Relaxed structures from a DFT study of the reaction O-Hf(NEtMe)3* + tBuOH → O-Hf(NEtMe)2(OtBu)* + HNEtMe (co-reactant's ligand exchange; following O-H* + Hf(NEtMe)4 → O-Hf(NEtMe)3* + HNEtMe; the grafted Hf is bonded to one O and one OH of the surface) on α-cristobalite SiO2(101) with 4.9 single silanols per nm²

They can include metastable forms and reference structures, such as a clean host or a free molecule. Learned potentials proposed many of the starting structures, and made any amorphous part.

A slab (C13H49HfN3O65Si32), relaxed in r2SCAN+rVV10 with the first 40 atoms held:
163
Lattice="12.8567 0 0 -2.0524 12.6918 0 0 0 27.5" pbc="T T F"
H 7.08 2.814 6
H 3.353 5.987 6
H -0.375 9.16 6
H 8.755 12.333 6
H 1.73 0.184 6.474
H 10.859 3.357 6.474
H 7.132 6.53 6.474
H 3.405 9.703 6.474
O 5.86 1.102 7.332
O 2.133 4.275 7.332
O 11.262 7.448 7.332
O 7.535 10.621 7.332
Si 6.589 2.542 7.355
Si 2.862 5.715 7.355
Si -0.866 8.888 7.355
Si 8.264 12.061 7.355
Si 2.254 0.295 7.843
O 9.267 0.518 7.773
Si 11.383 3.467 7.843
O 5.539 3.691 7.773
Si 7.656 6.64 7.843
O 1.812 6.864 7.773
Si 3.929 9.813 7.843
O 10.941 10.037 7.773
O 0 2.816 7.898
O 9.129 5.989 7.898
O 5.402 9.162 7.898
O 1.675 12.335 7.898
Si 5.232 0.017 8.345
O 2.383 1.84 8.29
Si 1.505 3.19 8.345
O 11.512 5.013 8.29
Si 10.634 6.363 8.345
O 7.785 8.186 8.29
Si 6.907 9.536 8.345
O 4.058 11.358 8.29
O 7.806 2.577 8.414
O 4.078 5.75 8.414
O 0.351 8.923 8.414
O 9.481 12.096 8.414
Si 9.108 1.721 8.848
O 10.407 2.679 8.864
Si 5.378 4.889 8.85
O 6.678 5.849 8.863
Si 1.652 8.062 8.852
O 2.951 9.022 8.863
Si 10.785 11.238 8.853
O -0.778 12.201 8.862
O 5.218 0.696 9.804
O 1.518 3.839 9.82
O 10.657 7.002 9.825
O 6.868 10.19 9.829
O 8.942 1.143 10.35
O 5.199 4.28 10.335
O 1.482 7.45 10.338
O 10.631 10.653 10.351
Si 4.528 0.472 11.243
O 9.153 5.386 11.25
O 1.703 11.744 11.221
O 0.038 2.216 11.258
Si 0.84 3.625 11.261
Si 9.968 6.785 11.261
O 5.438 8.559 11.293
Si 6.225 9.971 11.295
O 3.528 1.686 11.6
O -0.17 4.849 11.574
O 8.966 8.011 11.572
O 5.215 11.168 11.706
Si 9.407 1.395 11.879
Si 5.655 4.525 11.869
Si 1.941 7.712 11.872
Si -1.753 10.889 11.886
O 10.865 0.786 12.193
O 9.521 2.965 12.228
O 7.122 3.913 12.163
O 5.791 6.102 12.169
O 3.399 7.089 12.184
O 2.068 9.286 12.158
O -0.289 10.298 12.197
O -1.669 12.464 12.226
O 5.725 0.513 12.33
Si 12.425 1.151 12.391
O 1.985 3.651 12.397
Si 8.664 4.324 12.378
O 11.115 6.799 12.404
Si 4.954 7.463 12.393
O 7.425 9.994 12.382
Si 1.281 10.682 12.387
Si -0.398 5.958 12.735
Si 8.747 9.131 12.722
O 8.329 0.642 12.827
Si 3.309 2.791 12.777
O 4.59 3.786 12.833
O 0.86 6.968 12.828
O 10.019 10.121 12.816
Si 4.977 12.37 12.765
O 1.701 11.299 13.794
O -0.148 1.788 13.867
O 8.904 4.979 13.853
O 5.222 8.032 13.888
H 0.783 1.78 14.147
H 6.146 8.164 14.139
O 8.414 8.404 14.146
O 2.952 2.111 14.192
H 9.819 4.952 14.167
O -0.731 5.223 14.153
H 7.994 11.977 14.223
H 6.055 1.827 14.338
H -0.275 4.395 14.337
H 8.788 7.528 14.292
O 4.635 11.847 14.278
H 3.13 9.147 14.726
H 3.624 1.698 14.825
H 9.251 1.643 14.935
H -0.47 12.028 14.873
H -0.472 9.555 15.014
H 5.35 11.993 14.969
H 10.744 10.162 15.209
C 8.434 11.849 15.211
H 9.482 12.149 15.155
C 5.88 2.014 15.396
H 5.574 3.064 15.481
H 8.394 10.79 15.479
H 2.816 7.653 15.568
Hf 2.521 11.77 15.558
C 2.762 8.737 15.672
C -1.125 10.138 15.667
H 10.806 1.81 15.757
H 1.712 9.012 15.807
N 4.847 1.12 15.926
C 9.775 1.474 15.876
H 6.83 1.894 15.93
C -0.565 11.548 15.852
C 9.75 0 16.237
O 6.284 12.31 16.232
H -1.282 12.156 16.429
N 0.731 11.564 16.523
H -1.213 9.614 16.62
H 9.289 2.069 16.652
H 3.546 3.446 16.688
H 4.632 8.832 16.742
C 3.605 9.223 16.839
H 6.175 11.514 16.766
H 2.401 2.118 16.899
N 3.617 10.675 16.915
C 4.45 1.557 17.279
C 3.312 2.57 17.296
C 8.241 12.457 17.637
H 11.338 0.076 17.691
H 5.332 1.976 17.782
H 3.204 8.804 17.778
H 4.144 0.693 17.876
C 0.587 11.273 17.935
H 8.199 11.395 17.898
H 0.165 10.276 18.123
C 4.203 11.137 18.149
H 4.274 12.226 18.175
H 3.115 2.906 18.317
H 5.221 10.733 18.306
H 9.722 0.334 18.373
H 1.551 11.307 18.442
H -0.076 12.003 18.426
H 3.627 10.81 19.031

A slab (C13H49HfN3O65Si32), relaxed in r2SCAN+rVV10 with the first 40 atoms held:
163
Lattice="12.8567 0 0 -2.0524 12.6918 0 0 0 27.5" pbc="T T F"
H 7.08 2.814 6
H 3.353 5.987 6
H -0.375 9.16 6
H 8.755 12.333 6
H 1.73 0.184 6.474
H 10.859 3.357 6.474
H 7.132 6.53 6.474
H 3.405 9.703 6.474
O 5.86 1.102 7.332
O 2.133 4.275 7.332
O 11.262 7.448 7.332
O 7.535 10.621 7.332
Si 6.589 2.542 7.355
Si 2.862 5.715 7.355
Si -0.866 8.888 7.355
Si 8.264 12.061 7.355
Si 2.254 0.295 7.843
O 9.267 0.518 7.773
Si 11.383 3.467 7.843
O 5.539 3.691 7.773
Si 7.656 6.64 7.843
O 1.812 6.864 7.773
Si 3.929 9.813 7.843
O 10.941 10.037 7.773
O 0 2.816 7.898
O 9.129 5.989 7.898
O 5.402 9.162 7.898
O 1.675 12.335 7.898
Si 5.232 0.017 8.345
O 2.383 1.84 8.29
Si 1.505 3.19 8.345
O 11.512 5.013 8.29
Si 10.634 6.363 8.345
O 7.785 8.186 8.29
Si 6.907 9.536 8.345
O 4.058 11.358 8.29
O 7.806 2.577 8.414
O 4.078 5.75 8.414
O 0.351 8.923 8.414
O 9.481 12.096 8.414
Si 9.106 1.72 8.853
O 10.407 2.675 8.865
Si 5.378 4.891 8.85
O 6.68 5.848 8.863
Si 1.651 8.063 8.852
O 2.952 9.021 8.863
Si 10.783 11.238 8.855
O -0.777 12.199 8.862
O 5.22 0.697 9.806
O 1.52 3.836 9.82
O 10.671 6.998 9.823
O 6.893 10.178 9.832
O 5.193 4.303 10.343
O 1.47 7.455 10.337
O 8.925 1.156 10.361
O 10.613 10.666 10.357
Si 4.536 0.452 11.245
O 0.049 2.179 11.231
O 9.178 5.349 11.227
O 1.717 11.721 11.193
Si 0.836 3.598 11.254
Si 9.977 6.76 11.251
O 5.457 8.535 11.288
Si 6.253 9.943 11.293
O 3.532 1.656 11.628
O -0.185 4.809 11.577
O 8.962 7.976 11.552
O 5.243 11.146 11.679
Si 9.388 1.379 11.898
Si 5.651 4.534 11.878
Si 1.932 7.701 11.872
Si 11.09 10.874 11.896
O 10.853 0.771 12.181
O 7.119 3.919 12.155
O 5.784 6.102 12.224
O 3.394 7.08 12.162
O 2.055 9.273 12.183
O -0.294 10.291 12.171
O 5.734 0.484 12.335
O 9.5 2.944 12.278
O -1.691 12.445 12.271
Si 12.41 1.141 12.381
O 1.979 3.627 12.392
Si 8.662 4.32 12.373
O 11.119 6.777 12.398
Si 4.942 7.468 12.401
O 7.439 9.951 12.396
Si 1.271 10.677 12.369
Si -0.4 5.926 12.733
Si 8.76 9.075 12.727
O 8.328 0.6 12.849
Si 3.309 2.783 12.781
O 4.588 3.778 12.83
O 0.861 6.934 12.821
O 10.032 10.07 12.826
Si 4.978 12.323 12.754
O -0.191 1.839 13.836
O 8.889 5.027 13.83
O 1.67 11.341 13.761
O 5.141 8.079 13.89
H 0.732 1.841 14.136
O 8.467 8.304 14.132
O 2.951 2.141 14.215
H 9.8 5.006 14.156
O -0.728 5.191 14.151
H 8.664 7.359 14.163
H 6.026 8.332 14.18
O 4.591 11.745 14.237
H -0.364 4.307 14.278
H 8.042 11.79 14.404
H 6.265 1.594 14.453
H 3.031 9.086 14.671
H 3.623 1.72 14.837
H 5.332 11.304 14.775
H -0.204 12.621 14.933
H 5.53 2.993 15.198
H 8.833 10.438 15.245
C 5.894 1.98 15.398
C 8.414 11.436 15.367
H 2.594 7.595 15.465
Hf 2.489 11.767 15.529
C 2.593 8.678 15.587
H -1.194 11.357 15.64
H 8.55 0.61 15.719
H 1.553 9.01 15.67
H 9.211 12.107 15.687
O 6.237 10.608 15.818
C -0.484 12.165 15.886
N 4.841 1.121 15.951
H 6.74 2.065 16.092
H 0.004 0.934 16.226
H 5.467 10.58 16.423
C 7.306 11.418 16.401
N 0.709 11.589 16.501
H 2.979 3.089 16.627
C 8.839 0.134 16.657
C 0.862 0.515 16.753
H 4.399 8.638 16.762
C 3.401 9.102 16.802
N 3.499 10.558 16.878
H 1.538 1.335 17.001
H 4.554 3.789 17.002
H 9.616 0.743 17.124
H 7.973 0.12 17.324
C 4.451 1.624 17.281
C 3.837 3.022 17.298
H 8.063 9.713 17.474
H -0.488 10.186 17.52
H 0.5 0.081 17.687
H 3.743 0.914 17.716
H 2.922 8.718 17.716
C 7.777 10.745 17.68
C 0.382 10.838 17.694
H 5.34 1.633 17.934
H 1.217 10.204 17.989
H 8.643 11.272 18.084
C 3.838 11.023 18.212
H 3.502 3.26 18.31
H 3.865 12.115 18.25
H 6.996 10.749 18.444
H 4.822 10.659 18.547
H 0.134 11.478 18.554
H 3.11 10.682 18.963

A slab (C13H49HfN3O65Si32), relaxed in r2SCAN+rVV10 with the first 40 atoms held:
163
Lattice="12.8567 0 0 -2.0524 12.6918 0 0 0 27.5" pbc="T T F"
H 7.08 2.814 6
H 3.353 5.987 6
H -0.375 9.16 6
H 8.755 12.333 6
H 1.73 0.184 6.474
H 10.859 3.357 6.474
H 7.132 6.53 6.474
H 3.405 9.703 6.474
O 5.86 1.102 7.332
O 2.133 4.275 7.332
O 11.262 7.448 7.332
O 7.535 10.621 7.332
Si 6.589 2.542 7.355
Si 2.862 5.715 7.355
Si -0.866 8.888 7.355
Si 8.264 12.061 7.355
Si 2.254 0.295 7.843
O 9.267 0.518 7.773
Si 11.383 3.467 7.843
O 5.539 3.691 7.773
Si 7.656 6.64 7.843
O 1.812 6.864 7.773
Si 3.929 9.813 7.843
O 10.941 10.037 7.773
O 0 2.816 7.898
O 9.129 5.989 7.898
O 5.402 9.162 7.898
O 1.675 12.335 7.898
Si 5.232 0.017 8.345
O 2.383 1.84 8.29
Si 1.505 3.19 8.345
O 11.512 5.013 8.29
Si 10.634 6.363 8.345
O 7.785 8.186 8.29
Si 6.907 9.536 8.345
O 4.058 11.358 8.29
O 7.806 2.577 8.414
O 4.078 5.75 8.414
O 0.351 8.923 8.414
O 9.481 12.096 8.414
Si 9.109 1.721 8.846
O 10.406 2.681 8.863
Si 5.377 4.889 8.852
O 6.678 5.849 8.862
Si 1.651 8.061 8.85
O 2.95 9.021 8.863
Si 10.784 11.238 8.852
O -0.777 12.199 8.862
O 5.225 0.683 9.812
O 1.521 3.847 9.815
O 10.654 7.007 9.824
O 6.865 10.191 9.83
O 8.96 1.13 10.342
O 5.202 4.284 10.339
O 1.474 7.431 10.327
O 10.622 10.657 10.351
O 0.046 2.22 11.247
O 1.69 11.751 11.233
Si 4.526 0.472 11.25
Si 0.843 3.632 11.255
O 9.137 5.412 11.253
Si 9.966 6.803 11.262
O 5.434 8.567 11.299
Si 6.222 9.98 11.299
O 3.532 1.696 11.589
O -0.175 4.848 11.568
O 8.978 8.038 11.579
O 5.217 11.182 11.713
Si 9.42 1.405 11.869
Si 5.659 4.527 11.874
Si 1.938 7.699 11.857
Si -1.757 10.897 11.883
O 2.064 9.276 12.118
O 10.875 0.796 12.21
O 9.538 2.982 12.181
O 7.127 3.916 12.168
O 5.791 6.105 12.175
O 3.396 7.08 12.168
O -0.3 10.285 12.184
O -1.654 12.472 12.218
O 5.708 0.506 12.357
Si 12.439 1.159 12.386
O 1.991 3.665 12.388
Si 8.67 4.33 12.37
O 11.115 6.803 12.404
Si 4.947 7.464 12.39
O 7.418 10.006 12.389
Si 1.27 10.662 12.373
Si -0.401 5.955 12.73
Si 8.745 9.154 12.73
O 8.324 0.679 12.81
Si 3.308 2.794 12.772
O 4.596 3.783 12.838
O 0.86 6.963 12.823
O 10.011 10.152 12.826
Si 4.988 12.394 12.761
O 1.687 11.238 13.798
O -0.124 1.805 13.856
O 8.922 4.957 13.854
O 5.193 8.036 13.888
H 0.81 1.806 14.127
H 9.844 4.946 14.148
O -0.734 5.213 14.145
H 6.113 8.167 14.15
O 2.94 2.108 14.179
O 8.41 8.434 14.157
H -0.295 4.372 14.312
H 8.829 7.587 14.339
O 4.682 11.893 14.298
H 6.258 1.63 14.689
H 10.126 1.646 14.662
H 2.875 8.831 14.685
H 3.611 1.605 14.764
H 5.46 11.986 14.906
H -0.641 9.663 14.964
H -0.349 12.131 15.138
H 10.674 10.456 15.277
H 8.589 2.056 15.449
H 5.437 2.944 15.519
Hf 2.555 11.626 15.547
H 9.496 12.535 15.506
C 9.631 1.786 15.621
C 5.781 1.907 15.628
H 2.663 7.357 15.605
C 2.624 8.444 15.677
C -1.203 10.241 15.702
O 6.892 12.197 15.781
N 4.653 1.022 15.93
H 1.601 8.737 15.923
C -0.454 11.526 16.046
H 10.121 2.612 16.138
H 7.126 11.343 16.162
H 6.549 1.899 16.411
C 11.179 0.041 16.512
C 9.741 0.527 16.461
H 4.606 8.521 16.51
H -1.352 9.615 16.584
N 0.866 11.286 16.618
C 3.614 8.955 16.712
N 3.7 10.403 16.718
H -1.053 12.125 16.75
H 3.736 2.642 16.903
H 11.819 0.8 16.964
H 2.902 1.099 17.073
C 3.888 1.566 17.069
H 9.214 11.821 17.111
H 3.317 8.596 17.713
H 5.591 10.46 17.667
H 4.672 11.971 17.721
H 8.16 1.113 17.819
C 4.576 10.883 17.756
C 9.187 0.747 17.861
H 0.25 9.811 18.024
C 0.779 10.773 17.97
C 4.546 1.349 18.426
H 9.79 1.485 18.393
H 1.775 10.62 18.382
H 7.148 12.511 18.437
H 5.545 1.789 18.467
H 4.632 0.283 18.644
H 0.24 11.474 18.627
H 4.215 10.612 18.763
H 3.952 1.808 19.219

A slab (C13H49HfN3O65Si32), relaxed in r2SCAN+rVV10 with the first 40 atoms held:
163
Lattice="12.8567 0 0 -2.0524 12.6918 0 0 0 27.5" pbc="T T F"
H 7.08 2.814 6
H 3.353 5.987 6
H -0.375 9.16 6
H 8.755 12.333 6
H 1.73 0.184 6.474
H 10.859 3.357 6.474
H 7.132 6.53 6.474
H 3.405 9.703 6.474
O 5.86 1.102 7.332
O 2.133 4.275 7.332
O 11.262 7.448 7.332
O 7.535 10.621 7.332
Si 6.589 2.542 7.355
Si 2.862 5.715 7.355
Si -0.866 8.888 7.355
Si 8.264 12.061 7.355
Si 2.254 0.294 7.843
O 9.266 0.518 7.774
Si 11.383 3.467 7.843
O 5.539 3.691 7.774
Si 7.656 6.64 7.843
O 1.812 6.864 7.774
Si 3.929 9.813 7.843
O 10.942 10.037 7.774
O 0 2.816 7.898
O 9.129 5.989 7.898
O 5.402 9.162 7.898
O 1.675 12.335 7.898
Si 5.232 0.017 8.345
O 2.383 1.84 8.29
Si 1.505 3.19 8.345
O 11.512 5.013 8.29
Si 10.634 6.363 8.345
O 7.785 8.186 8.29
Si 6.907 9.536 8.345
O 4.058 11.358 8.29
O 7.806 2.577 8.414
O 4.078 5.75 8.414
O 0.351 8.923 8.414
O 9.48 12.096 8.414
Si 9.1 1.719 8.844
Si 1.652 8.064 8.85
O 10.409 2.668 8.868
Si 5.382 4.892 8.852
O 6.68 5.852 8.863
O 2.952 9.023 8.862
Si 10.781 11.238 8.855
O -0.777 12.198 8.863
O 5.211 0.702 9.81
O 10.665 7.013 9.818
O 6.943 10.189 9.82
O 1.511 3.775 9.854
O 8.84 1.129 10.322
O 1.489 7.455 10.336
O 5.232 4.312 10.354
O 10.615 10.651 10.35
O 5.532 8.477 11.206
O 1.746 11.723 11.217
Si 4.58 0.444 11.27
Si 0.916 3.593 11.345
O 9.321 5.286 11.253
Si 10.037 6.739 11.272
Si 6.301 9.897 11.263
O 0.131 2.187 11.462
O 8.971 7.902 11.624
O 5.252 11.066 11.644
O 3.6 1.631 11.746
O -0.077 4.829 11.662
Si 9.434 1.283 11.817
O 10.889 0.606 11.879
Si 5.759 4.522 11.873
Si 1.998 7.708 11.854
Si -1.739 10.842 11.882
O 7.23 3.904 12.11
O 3.464 7.076 12.114
O -0.263 10.231 12.108
O 9.588 2.835 12.231
O 5.871 6.089 12.246
O 2.138 9.281 12.155
O 5.814 0.442 12.324
Si 1.286 10.644 12.348
O -1.646 12.397 12.292
Si 12.355 1.04 12.422
O 2.113 3.659 12.435
Si 8.788 4.23 12.368
O 11.207 6.82 12.38
Si 5.012 7.448 12.351
O 7.463 9.924 12.387
Si 8.782 9.057 12.745
Si 5.053 12.26 12.702
O 8.412 0.503 12.813
Si -0.323 5.981 12.779
O 0.95 6.98 12.846
O 10.068 10.028 12.816
Si 3.425 2.806 12.859
O 4.732 3.762 12.854
O 9.026 4.87 13.849
O 5.236 8.143 13.813
O 1.622 11.266 13.782
O 12.194 1.501 13.951
H 9.947 4.871 14.149
H 6.149 8.126 14.135
O -0.674 5.342 14.222
O 8.427 8.379 14.187
O 4.652 11.639 14.18
H 6.315 1.554 14.287
H -0.093 2.16 14.4
O 3.146 2.272 14.359
H 8.863 7.547 14.398
H 4.991 10.771 14.435
H -0.063 4.658 14.581
H 2.731 8.512 14.798
H 3.85 1.779 14.933
H -0.422 9.541 14.915
H 1.671 3.08 15.139
H -0.543 12.009 15.153
C 6.191 1.745 15.349
O 0.74 3.348 15.302
H 6.085 2.83 15.444
H 10.81 10.025 15.402
Hf 2.541 11.677 15.479
C -1.005 9.986 15.724
N 5.012 1.045 15.872
H 7.117 1.453 15.865
C 2.512 8.327 15.853
H 2.465 7.245 15.99
H 1.529 8.742 16.082
C -0.497 11.388 16.052
H 11.332 2.562 16.316
H 11.391 4.333 16.42
H 4.548 8.438 16.527
N 3.731 10.364 16.501
H -0.947 9.326 16.592
N 0.864 11.416 16.593
C 0.441 3.355 16.734
C 3.588 8.939 16.729
H 3.951 3.364 16.761
C 11.781 3.406 16.841
H -1.177 11.847 16.782
H 0.478 1.213 16.884
H 0.681 5.495 16.867
H 5.809 10.459 16.939
H 4.951 11.999 17.04
H 2.051 1.971 17.15
H 2.158 4.583 17.225
C 4.853 10.924 17.229
C 4.785 1.429 17.278
C 0.98 2.069 17.333
C 1.074 4.596 17.346
C 4.616 2.93 17.511
H 5.564 3.466 17.465
H 3.891 0.907 17.625
H 3.361 8.746 17.792
H 5.62 1.077 17.909
H 11.489 3.358 17.891
C 0.892 11.048 17.995
H 0.464 10.052 18.177
H 4.747 10.791 18.316
H 0.813 2.047 18.412
H 0.853 4.648 18.414
H 1.918 11.033 18.369
H 4.184 3.106 18.498
H 0.319 11.762 18.607

A slab (C9H39HfN3O64Si32), relaxed in r2SCAN+rVV10 with the first 40 atoms held:
148
Lattice="12.8567 0 0 -2.0524 12.6918 0 0 0 27.5" pbc="T T F"
H 7.08 2.814 6
H 3.353 5.987 6
H -0.375 9.16 6
H 8.755 12.333 6
H 1.73 0.184 6.474
H 10.859 3.357 6.474
H 7.132 6.53 6.474
H 3.405 9.703 6.474
O 5.86 1.102 7.332
O 2.133 4.275 7.332
O 11.262 7.448 7.332
O 7.535 10.621 7.332
Si 6.589 2.542 7.355
Si 2.862 5.715 7.355
Si -0.866 8.888 7.355
Si 8.264 12.061 7.355
Si 2.254 0.294 7.843
O 9.266 0.518 7.774
Si 11.383 3.467 7.843
O 5.539 3.691 7.774
Si 7.656 6.64 7.843
O 1.812 6.864 7.774
Si 3.929 9.813 7.843
O 10.942 10.037 7.774
O 0 2.816 7.898
O 9.129 5.989 7.898
O 5.402 9.162 7.898
O 1.675 12.335 7.898
Si 5.232 0.017 8.345
O 2.383 1.84 8.29
Si 1.505 3.19 8.345
O 11.512 5.013 8.29
Si 10.634 6.363 8.345
O 7.785 8.186 8.29
Si 6.907 9.536 8.345
O 4.058 11.358 8.29
O 7.806 2.577 8.414
O 4.078 5.75 8.414
O 0.351 8.923 8.414
O 9.48 12.096 8.414
Si 9.107 1.72 8.852
O 10.407 2.677 8.865
Si 5.377 4.891 8.854
O 6.679 5.849 8.863
Si 1.651 8.063 8.851
O 2.952 9.021 8.863
Si 10.781 11.238 8.854
O -0.776 12.195 8.863
O 5.222 0.692 9.809
O 1.528 3.835 9.821
O 10.658 7 9.826
O 6.907 10.183 9.828
O 1.471 7.453 10.336
O 8.932 1.144 10.355
O 5.196 4.315 10.352
O 10.587 10.664 10.353
O 0.071 2.173 11.234
O 9.186 5.349 11.244
O 1.725 11.715 11.203
Si 4.543 0.447 11.251
Si 0.858 3.591 11.262
Si 9.985 6.759 11.266
O 5.478 8.511 11.254
Si 6.261 9.926 11.28
O 3.545 1.649 11.641
O -0.166 4.801 11.587
O 8.974 7.974 11.596
O 5.234 11.115 11.667
Si 9.41 1.365 11.888
Si 5.66 4.526 11.89
Si 1.937 7.698 11.868
Si 11.085 10.868 11.884
O -0.304 10.254 12.114
O 10.877 0.76 12.163
O 7.131 3.913 12.151
O 3.406 7.089 12.153
O 2.063 9.269 12.18
O 5.753 0.472 12.332
O 9.513 2.93 12.263
O 5.791 6.093 12.256
O -1.663 12.436 12.259
Si 12.432 1.13 12.379
O 2.002 3.62 12.397
Si 8.676 4.304 12.38
O 11.137 6.772 12.401
Si 4.954 7.466 12.385
O 7.435 9.96 12.393
Si 1.249 10.658 12.353
Si -0.385 5.92 12.739
Si 8.757 9.096 12.745
Si 5.002 12.309 12.725
O 8.347 0.578 12.829
Si 3.324 2.768 12.807
O 4.607 3.763 12.844
O 0.877 6.928 12.823
O 10.03 10.087 12.838
O -0.175 1.814 13.838
O 8.906 4.984 13.847
O 1.583 11.305 13.769
O 5.188 8.137 13.854
H 0.738 1.786 14.167
O 2.988 2.116 14.235
H 9.815 4.947 14.175
O -0.715 5.194 14.161
H 6.105 8.134 14.163
O 8.404 8.373 14.164
O 4.597 11.713 14.209
H 6.14 1.665 14.29
H -0.319 4.329 14.316
H 8.775 7.498 14.317
H 4.966 10.871 14.505
H 2.655 8.684 14.727
H 3.695 1.733 14.88
H -0.428 12.276 14.977
C 6.021 1.845 15.356
H 5.901 2.927 15.466
Hf 2.409 11.76 15.511
C 2.367 8.472 15.759
N 4.861 1.121 15.888
H 6.954 1.561 15.864
H 2.275 7.39 15.858
H 1.383 8.914 15.944
H -1.263 11.131 16.016
C -0.581 11.997 16.024
H 12.708 0.714 16.28
H 4.374 8.531 16.526
N 3.55 10.46 16.58
N 0.704 11.592 16.59
H 1.44 1.351 16.734
C 3.408 9.023 16.717
C 0.801 0.465 16.756
H 3.013 3.023 16.81
H 4.616 3.749 16.927
H 5.582 10.572 17.19
C 4.577 1.588 17.261
C 3.963 2.982 17.345
H 4.682 12.091 17.29
C 4.597 11.006 17.423
H 3.894 0.878 17.733
H 0.596 0.22 17.799
H 5.51 1.57 17.848
H 3.136 8.77 17.756
H -0.196 10.228 17.927
C 0.568 11.02 17.914
H 1.515 10.585 18.234
H 3.778 3.241 18.389
H 4.405 10.82 18.49
H 0.274 11.763 18.669

A slab (C9H39HfN3O64Si32), relaxed in r2SCAN+rVV10 with the first 40 atoms held:
148
Lattice="12.8567 0 0 -2.0524 12.6918 0 0 0 27.5" pbc="T T F"
H 7.08 2.814 6
H 3.353 5.987 6
H -0.375 9.16 6
H 8.755 12.333 6
H 1.73 0.184 6.474
H 10.859 3.357 6.474
H 7.132 6.53 6.474
H 3.405 9.703 6.474
O 5.86 1.102 7.332
O 2.133 4.275 7.332
O 11.262 7.448 7.332
O 7.535 10.621 7.332
Si 6.589 2.542 7.355
Si 2.862 5.715 7.355
Si -0.866 8.888 7.355
Si 8.264 12.061 7.355
Si 2.254 0.294 7.843
O 9.266 0.518 7.774
Si 11.383 3.467 7.843
O 5.539 3.691 7.774
Si 7.656 6.64 7.843
O 1.812 6.864 7.774
Si 3.929 9.813 7.843
O 10.942 10.037 7.774
O 0 2.816 7.898
O 9.129 5.989 7.898
O 5.402 9.162 7.898
O 1.675 12.335 7.898
Si 5.232 0.017 8.345
O 2.383 1.84 8.29
Si 1.505 3.19 8.345
O 11.512 5.013 8.29
Si 10.634 6.363 8.345
O 7.785 8.186 8.29
Si 6.907 9.536 8.345
O 4.058 11.358 8.29
O 7.806 2.577 8.414
O 4.078 5.75 8.414
O 0.351 8.923 8.414
O 9.48 12.096 8.414
Si 9.107 1.72 8.852
O 10.407 2.677 8.865
Si 5.378 4.892 8.852
O 6.679 5.849 8.863
Si 1.651 8.063 8.851
O 2.952 9.021 8.863
Si 10.781 11.238 8.853
O -0.776 12.196 8.863
O 5.22 0.685 9.812
O 1.523 3.829 9.825
O 10.656 7.003 9.825
O 6.906 10.185 9.826
O 5.199 4.313 10.35
O 1.472 7.455 10.337
O 10.591 10.661 10.349
O 8.937 1.144 10.356
O 9.189 5.347 11.24
O 5.461 8.523 11.248
O 1.71 11.726 11.223
Si 4.539 0.452 11.255
O 0.068 2.177 11.257
Si 0.855 3.595 11.269
Si 9.98 6.761 11.263
Si 6.252 9.933 11.276
O 3.55 1.666 11.635
O -0.165 4.808 11.59
O 8.96 7.968 11.592
O 5.231 11.128 11.66
Si 9.411 1.366 11.89
Si 5.665 4.537 11.885
Si 1.936 7.704 11.869
Si 11.081 10.864 11.882
O -0.31 10.247 12.123
O 10.874 0.758 12.175
O 7.133 3.919 12.153
O 5.795 6.106 12.239
O 3.403 7.091 12.158
O 2.063 9.276 12.179
O 5.746 0.475 12.338
O 9.515 2.932 12.262
O -1.666 12.431 12.258
Si 12.43 1.125 12.395
O 2.001 3.627 12.405
Si 8.678 4.307 12.38
O 11.133 6.78 12.398
Si 4.951 7.473 12.38
O 7.422 9.957 12.393
Si 1.241 10.66 12.368
Si -0.388 5.93 12.739
Si 8.745 9.092 12.74
Si 5 12.316 12.725
O 8.343 0.586 12.83
Si 3.33 2.783 12.803
O 4.608 3.783 12.841
O 0.873 6.938 12.824
O 10.017 10.081 12.823
O 8.91 4.987 13.845
O 1.568 11.291 13.792
O -0.177 1.788 13.863
O 5.191 8.138 13.85
H 0.741 1.782 14.175
O 3.004 2.129 14.232
H 9.82 4.953 14.172
O -0.724 5.21 14.163
H 6.11 8.136 14.155
O 8.395 8.372 14.161
O 4.601 11.712 14.207
H 6.091 1.732 14.256
H -0.307 4.359 14.337
H 8.773 7.5 14.32
H 4.983 10.877 14.506
H 2.659 8.671 14.733
H 3.703 1.732 14.866
H -1.115 10.4 15.048
H 1.841 0.039 15.185
C 6.012 1.867 15.333
H 10.472 11.612 15.269
H 5.868 2.941 15.496
Hf 2.434 11.742 15.522
C -1.524 11.136 15.744
H 6.973 1.589 15.788
C 2.375 8.459 15.766
N 4.894 1.096 15.887
H 2.277 7.376 15.862
H 1.394 8.905 15.956
C -0.466 12.175 16.095
H 4.383 8.5 16.53
N 3.578 10.436 16.582
H 10.973 10.607 16.628
N 0.762 11.614 16.648
H 4.157 3.625 16.742
C 3.422 9.001 16.721
H 1.167 0.22 16.798
H 2.744 2.587 16.931
H 5.606 10.537 17.206
C 4.62 1.561 17.264
C 3.737 2.803 17.326
H 4.711 12.059 17.307
C 4.621 10.974 17.434
H 4.134 0.761 17.827
H 5.577 1.764 17.766
H 3.147 8.754 17.761
H -0.093 10.193 17.98
C 0.588 11.054 17.97
H 3.631 3.145 18.358
H 1.549 10.717 18.363
H 4.42 10.783 18.499
H 0.177 11.799 18.668
